Relaxed surfaces of TaNiAs2 (P63/mmc)

Miller indices refer to the conventional cell with roughly a = 3.5 Å, c = 12.0 Å. A slab's termination, or an adsorbate's site, needn't be the most stable one. Unless it was free, the lattice is the bulk crystal's, which may come from another functional.

A (0001) slab (8 As, 4 Ni and 4 Ta atoms), relaxed in RPBE:
16
Lattice="3.5597 0 0 0 6.1656 0 0 0 26.8409" pbc="T T F"
Ni 0 6.165 7.793
As 1.78 1.227 8.543
As 0 4.045 8.714
Ta 1.78 3.101 10.418
Ta 0 6.136 10.457
As 1.78 1.022 12.102
As 0 4.112 12.128
Ni 0 0.01 13.432
Ni 1.78 3.073 13.409
As 0 2.061 14.739
As 1.78 5.137 14.713
Ta 1.78 3.112 16.384
Ta 0 6.147 16.422
As 1.78 5.203 18.127
As 0 1.856 18.298
Ni 1.78 3.084 19.048

A (0001) slab with H added as an adsorbate (16 As, 1 H, 8 Ni and 8 Ta atoms), relaxed in RPBE with the first 22 atoms held:
33
Lattice="3.5597 6.1656 0 -3.5597 6.1656 0 0 0 26.8409" pbc="T T F"
Ni 0 -0.001 6.543
Ni 0 6.165 6.543
As -1.78 7.392 7.293
As 1.78 7.392 7.293
As 0 4.045 7.464
As 0 10.211 7.464
Ta -1.78 3.101 9.168
Ta 1.78 3.101 9.168
Ta 0 6.136 9.207
Ta 0 12.302 9.207
As 0 4.112 10.878
As -1.78 7.187 10.852
As 1.78 7.187 10.852
As 0 10.277 10.878
Ni 0 0.01 12.182
Ni 0 6.176 12.182
Ni -1.78 9.238 12.159
Ni 1.78 9.238 12.159
As 0 2.061 13.489
As -1.78 5.137 13.463
As 1.78 5.137 13.463
As 0 8.227 13.489
Ta -1.649 9.321 15.147
Ta 1.649 9.321 15.147
Ta 0 12.218 15.106
Ta 0 6.18 15.173
As -1.691 5.186 16.893
As 1.691 5.186 16.893
As 0 8.236 16.997
As 0 1.209 17.282
Ni -1.347 3.004 17.729
Ni 1.347 3.004 17.729
H 0 3.665 18.392

A (0001) slab with H added as an adsorbate (16 As, 1 H, 8 Ni and 8 Ta atoms), relaxed in RPBE with the first 22 atoms held:
33
Lattice="3.5597 6.1656 0 -3.5597 6.1656 0 0 0 26.8409" pbc="T T F"
Ni 0 -0.001 6.543
Ni 0 6.165 6.543
As -1.78 7.392 7.293
As 1.78 7.392 7.293
As 0 4.045 7.464
As 0 10.211 7.464
Ta -1.78 3.101 9.168
Ta 1.78 3.101 9.168
Ta 0 6.136 9.207
Ta 0 12.302 9.207
As 0 4.112 10.878
As -1.78 7.187 10.852
As 1.78 7.187 10.852
As 0 10.277 10.878
Ni 0 0.01 12.182
Ni 0 6.176 12.182
Ni -1.78 9.238 12.159
Ni 1.78 9.238 12.159
As 0 2.061 13.489
As -1.78 5.137 13.463
As 1.78 5.137 13.463
As 0 8.227 13.489
Ta -1.78 3.142 15.128
Ta -1.78 9.227 15.106
Ta -3.491 6.169 15.18
Ta -0.069 6.169 15.18
As 1.78 5.194 16.714
As -1.78 5.223 16.94
As 0.065 1.933 17
As -0.065 8.099 17
Ni 1.78 9.239 17.767
Ni 1.78 3.206 17.877
H 1.78 4.775 18.414

A (0001) slab with H added as an adsorbate (16 As, 1 H, 8 Ni and 8 Ta atoms), relaxed in RPBE with the first 22 atoms held:
33
Lattice="3.5597 6.1656 0 -3.5597 6.1656 0 0 0 26.8409" pbc="T T F"
Ni 0 -0.001 6.543
Ni 0 6.165 6.543
As -1.78 7.392 7.293
As 1.78 7.392 7.293
As 0 4.045 7.464
As 0 10.211 7.464
Ta -1.78 3.101 9.168
Ta 1.78 3.101 9.168
Ta 0 6.136 9.207
Ta 0 12.302 9.207
As 0 4.112 10.878
As -1.78 7.187 10.852
As 1.78 7.187 10.852
As 0 10.277 10.878
Ni 0 0.01 12.182
Ni 0 6.176 12.182
Ni -1.78 9.238 12.159
Ni 1.78 9.238 12.159
As 0 2.061 13.489
As -1.78 5.137 13.463
As 1.78 5.137 13.463
As 0 8.227 13.489
Ta 1.78 3.142 15.141
Ta 1.78 9.241 15.108
Ta 0.043 6.152 15.184
Ta 3.517 6.152 15.184
As -1.78 5.169 16.769
As 1.78 5.222 16.927
As -0.089 1.957 16.984
As 0.089 8.122 16.984
Ni -1.78 9.232 17.767
Ni -1.78 3.24 17.962
H -1.78 4.14 19.181

A (0001) slab with H added as an adsorbate (16 As, 1 H, 8 Ni and 8 Ta atoms), relaxed in RPBE with the first 22 atoms held:
33
Lattice="3.5597 6.1656 0 -3.5597 6.1656 0 0 0 26.8409" pbc="T T F"
Ni 0 -0.001 6.543
Ni 0 6.165 6.543
As -1.78 7.392 7.293
As 1.78 7.392 7.293
As 0 4.045 7.464
As 0 10.211 7.464
Ta -1.78 3.101 9.168
Ta 1.78 3.101 9.168
Ta 0 6.136 9.207
Ta 0 12.302 9.207
As 0 4.112 10.878
As -1.78 7.187 10.852
As 1.78 7.187 10.852
As 0 10.277 10.878
Ni 0 0.01 12.182
Ni 0 6.176 12.182
Ni -1.78 9.238 12.159
Ni 1.78 9.238 12.159
As 0 2.061 13.489
As -1.78 5.137 13.463
As 1.78 5.137 13.463
As 0 8.227 13.489
Ta -1.746 3.134 15.152
Ta 1.746 3.134 15.152
Ta 0 6.11 15.201
Ta 0 12.308 15.19
H 0 4.105 15.272
As -1.816 5.246 16.934
As 1.816 5.246 16.934
As 0 1.886 17.041
As 0 8.11 16.978
Ni -1.77 3.114 17.831
Ni 1.77 3.114 17.831

A (0001) slab with OH added as an adsorbate (16 As, 1 H, 8 Ni, 1 O and 8 Ta atoms), relaxed in RPBE with the first 22 atoms held:
34
Lattice="3.5597 6.1656 0 -3.5597 6.1656 0 0 0 26.8409" pbc="T T F"
Ni 0 -0.001 6.543
Ni 0 6.165 6.543
As -1.78 7.392 7.293
As 1.78 7.392 7.293
As 0 4.045 7.464
As 0 10.211 7.464
Ta -1.78 3.101 9.168
Ta 1.78 3.101 9.168
Ta 0 6.136 9.207
Ta 0 12.302 9.207
As 0 4.112 10.878
As -1.78 7.187 10.852
As 1.78 7.187 10.852
As 0 10.277 10.878
Ni 0 0.01 12.182
Ni 0 6.176 12.182
Ni -1.78 9.238 12.159
Ni 1.78 9.238 12.159
As 0 2.061 13.489
As -1.78 5.137 13.463
As 1.78 5.137 13.463
As 0 8.227 13.489
Ta 0 6.156 15.227
Ta -1.736 9.313 15.155
Ta 1.736 9.313 15.155
Ta 0 12.214 15.157
As 0 1.937 16.658
As -1.785 5.21 16.886
As 1.785 5.21 16.886
As 0 8.341 17.045
Ni -1.509 3.144 17.971
Ni 1.509 3.144 17.971
O 0 3.386 19.238
H 0 4.27 19.641

A (0001) slab with OH added as an adsorbate (16 As, 1 H, 8 Ni, 1 O and 8 Ta atoms), relaxed in RPBE with the first 22 atoms held:
34
Lattice="3.5597 6.1656 0 -3.5597 6.1656 0 0 0 26.8409" pbc="T T F"
Ni 0 -0.001 6.543
Ni 0 6.165 6.543
As -1.78 7.392 7.293
As 1.78 7.392 7.293
As 0 4.045 7.464
As 0 10.211 7.464
Ta -1.78 3.101 9.168
Ta 1.78 3.101 9.168
Ta 0 6.136 9.207
Ta 0 12.302 9.207
As 0 4.112 10.878
As -1.78 7.187 10.852
As 1.78 7.187 10.852
As 0 10.277 10.878
Ni 0 0.01 12.182
Ni 0 6.176 12.182
Ni -1.78 9.238 12.159
Ni 1.78 9.238 12.159
As 0 2.061 13.489
As -1.78 5.137 13.463
As 1.78 5.137 13.463
As 0 8.227 13.489
Ta 1.781 3.104 15.146
Ta -1.778 3.157 15.156
Ta -3.537 6.128 15.184
Ta -0.023 6.129 15.192
As 1.781 5.152 16.819
As 0.057 1.978 16.899
As -1.785 5.233 16.923
As -0.077 8.16 16.917
Ni 1.778 9.243 17.779
Ni 1.756 3.096 18.05
O 1.648 3.341 19.834
H 1.428 2.529 20.324

A (0001) slab (16 As, 8 Ni and 8 Ta atoms), relaxed in RPBE with the first 22 atoms held:
32
Lattice="3.5597 6.1656 0 -3.5597 6.1656 0 0 0 26.8409" pbc="T T F"
Ni 0 -0.001 6.543
Ni 0 6.165 6.543
As -1.78 7.392 7.293
As 1.78 7.392 7.293
As 0 4.045 7.464
As 0 10.211 7.464
Ta -1.78 3.101 9.168
Ta 1.78 3.101 9.168
Ta 0 6.136 9.207
Ta 0 12.302 9.207
As 0 4.112 10.878
As -1.78 7.187 10.852
As 1.78 7.187 10.852
As 0 10.277 10.878
Ni 0 0.01 12.182
Ni 0 6.176 12.182
Ni -1.78 9.238 12.159
Ni 1.78 9.238 12.159
As 0 2.061 13.489
As -1.78 5.137 13.463
As 1.78 5.137 13.463
As 0 8.227 13.489
Ta 0 12.201 15.124
Ta 0 6.188 15.154
Ta -1.639 9.316 15.16
Ta 1.639 9.316 15.16
As -1.655 5.186 16.93
As 1.655 5.186 16.93
As 0 8.207 16.988
As 0 1.167 17.333
Ni -1.379 2.944 17.627
Ni 1.379 2.944 17.627
